Relaxed surfaces of CoC2N2S2 (C2/m)

Miller indices refer to the conventional cell with roughly a = 10.6 Å, b = 3.7 Å, c = 6.2 Å, beta = 105.9°. A slab's termination, or an adsorbate's site, needn't be the most stable one. Unless it was free, the lattice is the bulk crystal's, which may come from another functional.

A (001) slab (4 C, 2 Co, 4 N and 4 S atoms), relaxed in RPBE:
14
Lattice="3.5893 0 0 -1.7947 5.1009 0 0 0 22.7225" pbc="T T F"
S 0 2.719 6.045
C 0 1.09 6.332
N 1.795 5.055 6.641
Co 1.795 3.466 7.588
N 1.795 1.875 8.536
C 1.795 0.741 8.85
S 0 4.212 9.133
S 0 1.188 13.589
C 1.795 4.659 13.873
N 1.795 3.525 14.187
Co 1.795 1.934 15.134
N 1.795 0.345 16.081
C 0 4.31 16.391
S 0 2.681 16.677

A (001) slab with C added as an adsorbate (9 C, 4 Co, 8 N and 8 S atoms), relaxed in RPBE with the first 14 atoms held:
29
Lattice="1.7947 5.1009 0 -7.1787 0 0 0 0 22.7225" pbc="T T F"
S -3.589 2.719 4.795
S 0 2.719 4.795
C -3.589 1.09 5.082
C 0 1.09 5.082
N -5.384 5.055 5.391
N -1.795 5.055 5.391
Co -5.384 3.466 6.338
Co -1.795 3.466 6.338
N -5.384 1.875 7.286
N -1.795 1.875 7.286
C -5.384 0.741 7.6
C -1.795 0.741 7.6
S -3.589 4.212 7.883
S 0 4.212 7.883
S -4.055 1.22 12.228
S -0.43 1.221 12.242
C -2.347 4.685 12.499
C 1.29 4.693 12.535
N -2.41 3.551 12.804
N 1.223 3.561 12.841
Co -2.392 1.931 13.693
Co -5.989 1.949 13.78
N -2.483 0.356 14.673
N -6.014 0.485 14.992
C -0.845 4.35 15.044
S -1.084 2.765 15.444
S -4.767 2.751 15.483
C -4.39 4.34 15.487
C -5.685 0.302 16.315

A (001) slab (8 C, 4 Co, 8 N and 8 S atoms), relaxed in RPBE with the first 14 atoms held:
28
Lattice="1.7947 5.1009 0 -7.1787 0 0 0 0 22.7225" pbc="T T F"
S -3.589 2.719 4.795
S 0 2.719 4.795
C -3.589 1.09 5.082
C 0 1.09 5.082
N -5.384 5.055 5.391
N -1.795 5.055 5.391
Co -5.384 3.466 6.338
Co -1.795 3.466 6.338
N -5.384 1.875 7.286
N -1.795 1.875 7.286
C -5.384 0.741 7.6
C -1.795 0.741 7.6
S -3.589 4.212 7.883
S 0 4.212 7.883
S -3.892 0.995 12.327
S -0.303 0.994 12.326
C -2.205 4.472 12.641
C 1.383 4.472 12.64
N -5.876 3.345 12.97
N -2.285 3.346 12.971
Co -5.914 1.748 13.912
Co -2.325 1.749 13.914
N -5.954 0.151 14.855
N -2.364 0.152 14.856
C -4.24 4.126 15.185
C -0.651 4.126 15.186
S -4.348 2.503 15.498
S -0.759 2.503 15.5

A (110) slab (16 C, 8 Co, 16 N and 16 S atoms), relaxed in r2SCAN+rVV10:
56
Lattice="5.4074 0 0 2.3877 11.4958 0 0 0 26.7281" pbc="T T F"
S 1.16 1.229 6.988
S 5.057 6.977 6.988
C 2.717 0.9 7.386
C 6.614 6.648 7.386
N 3.811 0.634 7.699
N 2.301 6.382 7.699
Co 3.84 5.559 8.32
Co 7.739 11.306 8.32
N 5.356 4.587 8.742
N 3.847 10.335 8.742
C 1.036 4.267 9.011
C 4.934 10.015 9.011
S 2.601 3.926 9.404
S 6.499 9.674 9.404
S 5.435 1.164 10.419
S 3.925 6.913 10.419
C 1.582 0.845 10.871
C 5.479 6.593 10.871
N 2.664 0.544 11.183
N 6.561 6.293 11.183
Co 2.68 5.366 11.666
Co 6.578 11.114 11.666
N 4.203 4.427 12.13
N 2.694 10.175 12.13
C 5.285 4.121 12.436
C 3.776 9.868 12.436
S 1.431 3.79 12.874
S 5.329 9.538 12.874
S 4.3 1.019 13.854
S 2.791 6.767 13.854
C 0.445 0.689 14.293
C 4.343 6.436 14.293
N 1.527 0.383 14.598
N 5.425 6.13 14.598
Co 1.541 5.191 15.063
Co 5.438 10.939 15.063
N 3.068 4.264 15.545
N 6.965 10.013 15.545
C 4.149 3.964 15.857
C 2.639 9.712 15.857
S 5.704 3.645 16.309
S 4.194 9.393 16.309
S 3.129 0.883 17.324
S 1.62 6.631 17.324
C 4.694 0.542 17.717
C 3.185 6.29 17.717
N 0.374 0.222 17.986
N 4.273 5.97 17.986
Co 5.788 4.998 18.408
Co 4.278 10.746 18.408
N 1.92 4.175 19.029
N 5.817 9.923 19.029
C 3.015 3.909 19.342
C 6.911 9.657 19.342
S 4.572 3.58 19.74
S 3.061 9.328 19.74

A (11-2) slab (20 C, 10 Co, 20 N and 20 S atoms), relaxed in r2SCAN+rVV10:
70
Lattice="5.4074 0 0 -2.3774 16.9352 0 0 0 27.3306" pbc="T T F"
S 4.146 4.78 7.224
S 0.253 13.248 7.224
C 0.295 4.904 7.726
C 1.81 13.372 7.725
N 1.39 4.997 8.125
N 2.905 13.464 8.125
Co 2.931 4.998 9.155
Co -0.962 13.465 9.155
S 3.04 7.492 9.351
S -0.853 15.959 9.351
C -0.821 7.654 9.895
C 0.694 16.122 9.895
N 4.443 4.747 10.186
N 0.551 13.215 10.186
N 0.258 7.718 10.333
N 1.773 16.185 10.333
C 0.124 4.787 10.6
C 1.639 13.254 10.6
S 1.688 4.916 11.106
S 3.203 13.383 11.106
Co 1.781 7.496 11.365
Co -2.111 15.963 11.365
S 0.398 1.533 11.65
S 1.913 10.001 11.649
C 1.941 1.692 12.198
C 3.456 10.159 12.198
N 3.298 7.252 12.39
N -0.594 15.719 12.39
N 3.019 1.757 12.638
N -0.874 10.225 12.638
C 4.378 7.308 12.826
C 0.485 15.776 12.826
S 0.516 7.461 13.369
S 2.031 15.929 13.369
Co 4.535 1.514 13.665
Co 0.642 9.981 13.665
S 4.661 4.034 13.962
S 0.769 12.502 13.962
C 0.799 4.187 14.504
C 2.314 12.655 14.504
N 0.643 1.27 14.693
N 2.158 9.738 14.693
N 1.878 4.244 14.941
N 3.394 12.711 14.941
C 1.722 1.336 15.132
C 3.236 9.803 15.133
S 3.264 1.494 15.681
S -0.629 9.962 15.681
Co 3.396 3.999 15.966
Co -0.497 12.467 15.966
S 3.489 6.579 16.225
S -0.404 15.047 16.225
C -0.355 6.708 16.731
C 1.16 15.176 16.731
N -0.489 3.778 16.997
N 1.026 12.245 16.997
N 0.733 6.748 17.145
N 2.249 15.215 17.145
C 0.59 3.841 17.436
C 2.105 12.309 17.436
S 2.137 4.003 17.979
S 3.652 12.471 17.979
Co 2.246 6.498 18.175
Co -1.646 14.965 18.175
N 3.787 6.498 19.206
N -0.105 14.966 19.206
C -0.525 6.591 19.605
C 0.989 15.059 19.605
S 1.031 6.715 20.107
S 2.546 15.182 20.107

A (111) slab (16 C, 8 Co, 16 N and 16 S atoms), relaxed in r2SCAN+rVV10:
56
Lattice="5.4074 0 0 -0.6372 13.8708 0 0 0 23.0897" pbc="T T F"
S 2.351 3.776 6.946
S 2.031 10.711 6.945
C 3.908 3.286 7.121
C 3.588 10.221 7.121
N 2.65 0.817 7.218
N 2.329 7.752 7.219
C 3.737 0.402 7.283
N 5 2.892 7.251
C 3.416 7.338 7.284
N 4.68 9.828 7.252
Co 1.133 1.867 7.359
S 4.98 6.84 7.432
Co 0.812 8.803 7.36
S 4.664 13.775 7.432
S 1.221 1.954 9.848
S 0.902 8.889 9.848
C 2.776 1.448 10.073
N 1.18 5.874 10.052
Co 5.065 6.92 10.137
C 2.457 8.384 10.073
N 0.862 12.809 10.052
Co 4.747 13.856 10.137
N 3.857 1.029 10.188
C 2.262 5.453 10.154
N 3.538 7.964 10.188
C 1.944 12.388 10.154
S 3.815 4.945 10.361
S 3.497 11.88 10.361
S 0.082 0.078 12.729
S -0.237 7.014 12.728
N 0.041 3.994 12.901
C 1.317 6.506 12.936
N -0.278 10.93 12.901
C 0.998 13.441 12.936
C 1.122 3.575 13.017
Co 3.921 5.038 12.953
N 2.399 6.085 13.038
C 0.802 10.51 13.017
Co 3.602 11.974 12.953
N 2.08 13.02 13.038
S 2.677 3.069 13.241
S 2.358 10.005 13.241
Co 2.767 3.155 15.73
S 4.006 5.119 15.658
Co 2.446 10.091 15.73
S 3.685 12.055 15.658
N 4.306 2.131 15.838
C 0.163 4.621 15.806
N 3.986 9.067 15.838
C -0.158 11.556 15.806
N 1.25 4.206 15.871
N 0.929 11.142 15.871
C -0.009 1.737 15.969
C -0.329 8.673 15.969
S 1.548 1.247 16.144
S 1.228 8.183 16.143

A (112) slab (24 C, 12 Co, 24 N and 24 S atoms), relaxed in r2SCAN+rVV10:
84
Lattice="5.4074 0 0 1.7454 18.5569 0 0 0 25.2468" pbc="T T F"
S 3.758 4.785 6.851
C 2.194 5.303 6.867
N 1.106 5.713 6.933
S 4.631 14.059 6.853
C 3.067 14.577 6.869
N 1.979 14.988 6.935
Co 4.997 6.668 7.399
Co 5.87 15.943 7.4
N 3.458 7.675 7.617
C 2.365 8.09 7.613
S 6.216 8.61 7.598
N 4.331 16.95 7.616
C 3.238 17.365 7.612
S 7.088 17.885 7.597
S 2.585 2.041 9.015
C 1.033 2.59 8.989
N 5.359 3.024 9.025
S 3.458 11.319 9.02
C 1.906 11.868 8.993
N 6.232 12.302 9.028
Co 3.836 3.988 9.44
Co 4.709 13.266 9.443
N 2.309 4.962 9.817
C 1.229 5.398 9.839
S 5.081 5.951 9.785
N 3.181 14.24 9.82
C 2.101 14.676 9.842
S 5.954 15.229 9.787
C 6.164 9.162 11.139
C 7.037 18.441 11.138
N 4.211 0.319 11.161
S 2.307 8.61 11.188
N 5.083 9.598 11.163
S 3.18 17.889 11.187
Co 2.688 1.291 11.554
Co 3.561 10.569 11.556
N 1.165 2.265 11.936
S 3.941 3.254 11.909
N 2.038 11.543 11.939
S 4.814 12.533 11.913
C 5.492 2.701 11.957
C 6.365 11.98 11.961
S 1.152 5.926 13.334
C 5.009 6.479 13.286
N 3.929 6.916 13.308
S 2.025 15.205 13.337
C 5.882 15.758 13.289
N 4.801 16.194 13.311
Co 2.406 7.89 13.691
Co 3.279 17.168 13.693
C 4.337 0.018 14.109
S 2.786 0.57 14.06
N 0.883 8.861 14.084
C 5.21 9.297 14.108
S 3.66 9.849 14.059
N 1.756 18.14 14.086
C 3.865 3.782 15.405
N 2.785 4.219 15.427
C 4.738 13.06 15.407
N 3.658 13.497 15.43
S 5.42 3.23 15.46
S 6.292 12.508 15.462
Co 1.258 5.193 15.804
Co 2.131 14.471 15.807
N 5.142 6.157 16.218
S 2.508 7.14 16.227
N 6.015 15.435 16.222
S 3.381 16.418 16.232
C 4.06 6.591 16.254
C 4.933 15.869 16.257
S 4.285 0.574 17.65
C 2.728 1.094 17.635
N 1.636 1.509 17.63
S 5.158 9.849 17.649
C 3.601 10.369 17.634
N 2.509 10.784 17.63
Co 5.504 2.516 17.847
Co 6.377 11.791 17.847
N 3.988 3.471 18.312
N 4.861 12.745 18.314
C 2.899 3.882 18.378
S 1.335 4.399 18.393
C 3.772 13.156 18.38
S 2.208 13.674 18.396

A (11-1) slab (16 C, 8 Co, 16 N and 16 S atoms), relaxed in r2SCAN+rVV10:
56
Lattice="5.4074 0 0 0.0051 12.7915 0 0 0 27.0267" pbc="T T F"
S 5.369 1.885 7.168
S 2.668 8.28 7.168
C 1.518 1.82 7.681
C 4.224 8.215 7.682
N 2.613 1.763 8.088
N 5.319 8.159 8.088
Co 4.154 1.402 9.052
Co 1.452 7.798 9.052
N 0.259 0.805 9.928
N 2.965 7.201 9.928
S 4.255 3.647 10.106
S 1.554 10.043 10.106
C 1.347 0.695 10.329
C 4.053 7.09 10.329
C 0.398 3.621 10.666
C 3.105 10.017 10.666
S 2.909 0.632 10.848
S 0.208 7.027 10.848
N 1.478 3.538 11.097
N 4.184 9.934 11.097
Co 3 2.992 11.998
Co 0.299 9.388 11.998
N 4.519 2.427 12.884
N 1.818 8.822 12.884
S 3.119 5.269 13.157
S 0.418 11.665 13.157
C 0.191 2.332 13.312
C 2.898 8.728 13.312
C 4.667 5.224 13.715
C 1.966 11.62 13.715
S 1.739 2.287 13.87
S 4.445 8.683 13.87
N 0.339 5.13 14.143
N 3.046 11.525 14.143
Co 1.858 4.564 15.029
Co 4.564 10.96 15.029
N 3.38 4.018 15.929
N 0.679 10.414 15.929
S 4.65 0.529 16.178
S 1.949 6.925 16.179
C 4.46 3.935 16.361
C 1.759 10.331 16.361
C 0.805 0.466 16.697
C 3.512 6.862 16.698
S 0.603 3.909 16.921
S 3.31 10.305 16.921
N 1.893 0.355 17.099
N 4.6 6.751 17.099
Co 0.705 6.154 17.975
Co 3.411 12.55 17.974
N 2.246 5.793 18.939
N 4.952 12.189 18.939
C 3.34 5.737 19.345
C 0.639 12.133 19.345
S 4.897 5.672 19.859
S 2.196 12.068 19.859

A (001) slab (4 C, 2 Co, 4 N and 4 S atoms), relaxed in r2SCAN+rVV10:
14
Lattice="3.5893 0 0 -1.7947 5.1009 0 0 0 22.7389" pbc="T T F"
S 0 2.743 7.002
C 0 1.128 7.299
N 1.795 5.099 7.586
Co 1.795 3.502 8.503
N 1.795 1.904 9.417
C 1.795 0.775 9.706
S 0 4.26 10.002
S 0 1.14 12.737
C 1.795 4.625 13.033
N 1.795 3.496 13.322
Co 1.795 1.898 14.236
N 1.795 0.301 15.152
C 0 4.272 15.441
S 0 2.656 15.737

A (31-1) slab (20 C, 10 Co, 20 N and 20 S atoms), relaxed in r2SCAN+rVV10:
70
Lattice="7.4166 0 0 0.0037 11.7412 0 0 0 30.4614" pbc="T T F"
S 2.294 4.084 8.279
S 6.005 9.955 8.279
C 3.172 2.857 8.778
C 6.882 8.728 8.778
N 3.796 1.905 9.135
N 0.09 7.775 9.135
S 6.688 2.341 9.449
S 2.982 8.211 9.448
Co 4.972 1.189 10.344
Co 1.265 7.059 10.344
C 0.431 2.041 10.562
C 4.141 7.911 10.562
N 1.211 1.787 11.395
N 4.922 7.658 11.395
N 5.987 0.214 11.532
N 2.28 6.084 11.532
S 3.907 2.418 11.941
S 0.201 8.289 11.941
C 3.049 5.848 12.376
C 6.759 11.719 12.376
Co 2.183 1.206 12.854
Co 5.893 7.076 12.854
C 5.064 2.399 13.129
C 1.358 8.269 13.129
S 4.183 5.69 13.566
S 0.477 11.561 13.566
N 5.88 2.317 13.953
N 2.174 8.188 13.953
N 3.286 0.467 14.152
N 6.997 6.338 14.152
S 1.335 3.007 14.334
S 5.045 8.877 14.334
C 4.111 0.343 14.968
C 0.404 6.213 14.968
Co 7.016 1.648 15.231
Co 3.31 7.519 15.231
C 2.505 2.954 15.494
C 6.216 8.825 15.494
S 5.282 0.29 16.127
S 1.575 6.161 16.127
N 3.33 2.829 16.31
N 7.04 8.7 16.31
N 0.736 0.98 16.509
N 4.446 6.85 16.509
S 6.143 3.477 16.895
S 2.437 9.348 16.895
C 1.552 0.898 17.332
C 5.262 6.769 17.332
Co 4.433 2.091 17.607
Co 0.727 7.962 17.607
C 7.278 3.319 18.085
C 3.571 9.19 18.085
S 2.709 0.878 18.521
S 6.419 6.749 18.521
N 0.63 3.083 18.93
N 4.34 8.954 18.93
N 5.405 1.51 19.067
N 1.698 7.38 19.067
C 6.185 1.256 19.9
C 2.479 7.127 19.9
Co 1.645 2.108 20.117
Co 5.355 7.979 20.117
S 7.345 0.956 21.013
S 3.638 6.827 21.013
N 2.82 1.392 21.327
N 6.53 7.263 21.327
C 3.444 0.439 21.683
C 7.154 6.31 21.683
S 0.615 5.083 22.183
S 4.325 10.954 22.182

A (310) slab (20 C, 10 Co, 20 N and 20 S atoms), relaxed in r2SCAN+rVV10:
70
Lattice="7.4166 0 0 -2.2016 11.6801 0 0 0 29.281" pbc="T T F"
S 2.82 4.532 7.438
S 1.721 10.37 7.432
C 4.075 4.991 8.285
C 2.975 10.825 8.285
N 5.005 5.336 8.944
N 3.903 11.167 8.947
S 1.812 1.403 9.328
S 0.712 7.248 9.328
Co -0.961 5.78 9.976
Co -2.063 11.616 9.977
C 2.936 0.82 10.356
C 1.836 6.665 10.357
N 0.052 4.349 10.765
N -1.048 10.186 10.767
N 3.739 0.415 11.106
N 2.638 6.26 11.107
C 0.922 4.014 11.466
C -0.179 9.852 11.468
S 6.488 0.958 11.859
S 5.388 6.801 11.859
Co 3.7 5.264 12.252
Co 2.599 11.101 12.252
S 2.13 3.615 12.51
S 1.028 9.453 12.513
C 0.275 0.485 12.896
C -0.825 6.327 12.897
N 4.842 4.176 13.21
N 3.742 10.014 13.21
N 1.098 0.068 13.606
N -0.003 5.909 13.606
C 5.66 3.749 13.92
C 4.56 9.588 13.922
S 3.895 0.606 14.302
S 2.794 6.446 14.304
Co 1.105 4.858 14.641
Co 0.004 10.698 14.641
S -0.585 3.27 14.977
S -1.686 9.11 14.979
C 5.066 0.128 15.359
C 3.965 5.966 15.361
N 2.212 3.806 15.675
N 1.111 9.647 15.675
N 4.784 5.539 16.071
N 3.683 11.382 16.071
C 3.034 3.389 16.384
C 1.934 9.23 16.385
S 1.181 0.263 16.768
S 0.079 6.101 16.771
Co 5.926 4.451 17.029
Co 4.825 10.295 17.029
S 4.238 2.915 17.422
S 3.138 8.757 17.422
C 1.287 5.702 17.815
C 0.186 11.544 17.813
N -0.429 3.456 18.174
N -1.53 9.301 18.175
N 2.157 5.367 18.516
N 1.056 11.21 18.514
C 0.373 3.05 18.924
C -0.727 8.896 18.925
Co 3.17 3.935 19.305
Co 2.071 9.78 19.304
S 1.497 2.467 19.953
S 0.398 8.313 19.953
N 4.621 4.379 20.337
N 3.521 10.228 20.334
C 5.55 4.725 20.996
C 4.449 10.57 20.997
S -0.61 5.184 21.843
S -1.713 11.026 21.849

A (001) slab (8 C, 4 Co, 8 N and 8 S atoms), relaxed in r2SCAN+rVV10 with the first 14 atoms held:
28
Lattice="3.5893 0 0 -1.7947 5.1009 0 0 0 34.1855" pbc="T T F"
S 0 1.142 12.733
C 1.795 4.627 13.029
N 1.795 3.498 13.317
Co 1.795 1.9 14.231
N 1.795 0.302 15.145
C 0 4.274 15.433
S 0 2.657 15.729
S 1.795 4.643 18.457
C 1.795 3.026 18.752
N 1.795 1.897 19.041
Co 1.795 0.299 19.954
N 0 3.802 20.868
C 0 2.673 21.156
S 0 1.057 21.452
S 0 2.743 7.002
C 0 1.128 7.299
N 1.795 5.099 7.586
Co 1.795 3.502 8.503
N 1.795 1.904 9.417
C 1.795 0.775 9.706
S 0 4.26 10.002
S 1.795 3.04 24.183
C 1.795 1.423 24.48
N 1.795 0.294 24.768
Co 0 3.798 25.682
N 0 2.2 26.599
C 0 1.071 26.887
S 1.795 4.556 27.183

A (001) slab with CO added as an adsorbate (13 C, 6 Co, 12 N, 1 O and 12 S atoms), relaxed in r2SCAN+rVV10 with the first 21 atoms held:
44
Lattice="-5.384 5.1009 0 -5.384 -5.1009 0 0 0 22.7389" pbc="T T F"
S -5.384 -2.358 5.752
S -7.179 2.743 5.752
S -3.589 2.743 5.752
C -5.384 -3.973 6.049
C -7.179 1.128 6.049
C -3.589 1.128 6.049
N -7.179 -0.001 6.336
N -3.589 -0.001 6.336
N -5.384 5.099 6.336
Co -7.179 -1.599 7.253
Co -3.589 -1.599 7.253
Co -5.384 3.502 7.253
N -7.179 -3.196 8.167
N -3.589 -3.196 8.167
N -5.384 1.904 8.167
C -8.973 0.775 8.456
C -5.384 0.775 8.456
C -1.795 0.775 8.456
S -8.973 -0.841 8.752
S -5.384 -0.841 8.752
S -1.795 -0.841 8.752
S -5.367 -3.947 11.496
S -7.159 1.154 11.5
S -3.57 1.154 11.496
C -7.241 -0.46 11.808
C -3.649 -0.461 11.802
C -5.448 4.641 11.804
N -7.304 -1.585 12.103
N -3.712 -1.586 12.098
N -5.51 3.515 12.1
Co -7.325 -3.189 13.015
Co -3.734 -3.191 13.01
Co -5.525 1.911 13.013
N -9.141 0.307 13.924
N -5.543 0.307 13.928
N -1.961 0.308 13.931
C -9.206 -0.817 14.223
C -5.607 -0.82 14.219
C -2.026 -0.817 14.228
S -5.697 -2.43 14.536
S -7.499 2.672 14.54
S -3.906 2.673 14.539
C -7.167 -0.033 16.966
O -6.242 0.299 17.517

A (001) slab (12 C, 6 Co, 12 N and 12 S atoms), relaxed in r2SCAN+rVV10 with the first 21 atoms held:
42
Lattice="-5.384 5.1009 0 -5.384 -5.1009 0 0 0 22.7389" pbc="T T F"
S -5.384 -2.358 5.752
S -7.179 2.743 5.752
S -3.589 2.743 5.752
C -5.384 -3.973 6.049
C -7.179 1.128 6.049
C -3.589 1.128 6.049
N -7.179 -0.001 6.336
N -3.589 -0.001 6.336
N -5.384 5.099 6.336
Co -7.179 -1.599 7.253
Co -3.589 -1.599 7.253
Co -5.384 3.502 7.253
N -7.179 -3.196 8.167
N -3.589 -3.196 8.167
N -5.384 1.904 8.167
C -8.973 0.775 8.456
C -5.384 0.775 8.456
C -1.795 0.775 8.456
S -8.973 -0.841 8.752
S -5.384 -0.841 8.752
S -1.795 -0.841 8.752
S -5.366 -3.946 11.497
S -7.161 1.156 11.5
S -3.571 1.156 11.498
C -7.242 -0.458 11.808
C -3.651 -0.458 11.806
C -5.448 4.642 11.806
N -7.305 -1.584 12.103
N -3.714 -1.584 12.101
N -5.51 3.517 12.102
Co -7.325 -3.188 13.014
Co -3.734 -3.188 13.013
Co -5.528 1.912 13.014
N -9.139 0.31 13.929
N -5.547 0.31 13.932
N -1.961 0.309 13.931
C -9.205 -0.815 14.226
C -5.613 -0.817 14.224
C -2.026 -0.816 14.228
S -5.702 -2.428 14.538
S -7.498 2.674 14.541
S -3.908 2.674 14.539

A (001) slab (12 C, 6 Co, 12 N and 12 S atoms), relaxed in HSE06+D4 with the first 21 atoms held:
42
Lattice="-5.384 5.1009 0 -5.384 -5.1009 0 0 0 22.7389" pbc="T T F"
S -5.384 -2.358 5.752
S -7.179 2.743 5.752
S -3.589 2.743 5.752
C -5.384 -3.973 6.049
C -7.179 1.128 6.049
C -3.589 1.128 6.049
N -7.179 -0.001 6.336
N -3.589 -0.001 6.336
N -5.384 5.099 6.336
Co -7.179 -1.599 7.253
Co -3.589 -1.599 7.253
Co -5.384 3.502 7.253
N -7.179 -3.196 8.167
N -3.589 -3.196 8.167
N -5.384 1.904 8.167
C -8.973 0.775 8.456
C -5.384 0.775 8.456
C -1.795 0.775 8.456
S -8.973 -0.841 8.752
S -5.384 -0.841 8.752
S -1.795 -0.841 8.752
S -5.328 -3.925 11.478
S -7.122 1.175 11.478
S -3.533 1.175 11.478
C -7.231 -0.432 11.813
C -3.641 -0.432 11.813
C -5.436 4.669 11.813
N -7.315 -1.546 12.11
N -3.726 -1.546 12.11
N -5.52 3.555 12.11
Co -7.338 -3.169 13.029
Co -3.749 -3.169 13.029
Co -5.543 1.932 13.029
N -9.157 0.31 13.955
N -5.568 0.31 13.955
N -1.979 0.31 13.955
C -9.248 -0.803 14.255
C -5.658 -0.803 14.256
C -2.069 -0.803 14.256
S -5.778 -2.407 14.598
S -7.572 2.694 14.598
S -3.983 2.693 14.598

A (001) slab with CO added as an adsorbate (13 C, 6 Co, 12 N, 1 O and 12 S atoms), relaxed in HSE06+D4 with the first 21 atoms held:
44
Lattice="-5.384 5.1009 0 -5.384 -5.1009 0 0 0 22.7389" pbc="T T F"
S -5.384 -2.358 5.752
S -7.179 2.743 5.752
S -3.589 2.743 5.752
C -5.384 -3.973 6.049
C -7.179 1.128 6.049
C -3.589 1.128 6.049
N -7.179 -0.001 6.336
N -3.589 -0.001 6.336
N -5.384 5.099 6.336
Co -7.179 -1.599 7.253
Co -3.589 -1.599 7.253
Co -5.384 3.502 7.253
N -7.179 -3.196 8.167
N -3.589 -3.196 8.167
N -5.384 1.904 8.167
C -8.973 0.775 8.456
C -5.384 0.775 8.456
C -1.795 0.775 8.456
S -8.973 -0.841 8.752
S -5.384 -0.841 8.752
S -1.795 -0.841 8.752
S -5.337 -3.93 11.475
S -7.128 1.171 11.479
S -3.54 1.172 11.477
C -7.238 -0.436 11.815
C -3.647 -0.436 11.811
C -5.444 4.664 11.812
N -3.73 -1.55 12.106
N -7.323 -1.55 12.112
N -5.527 3.551 12.11
Co -7.348 -3.172 13.031
Co -3.757 -3.174 13.024
Co -5.548 1.928 13.028
N -9.169 0.306 13.949
N -5.572 0.305 13.952
N -1.99 0.307 13.957
C -5.661 -0.809 14.247
C -9.259 -0.805 14.254
C -2.079 -0.806 14.256
S -5.783 -2.412 14.596
S -7.585 2.69 14.599
S -3.993 2.692 14.602
C -7.213 0.035 17.066
O -6.324 0.31 17.693
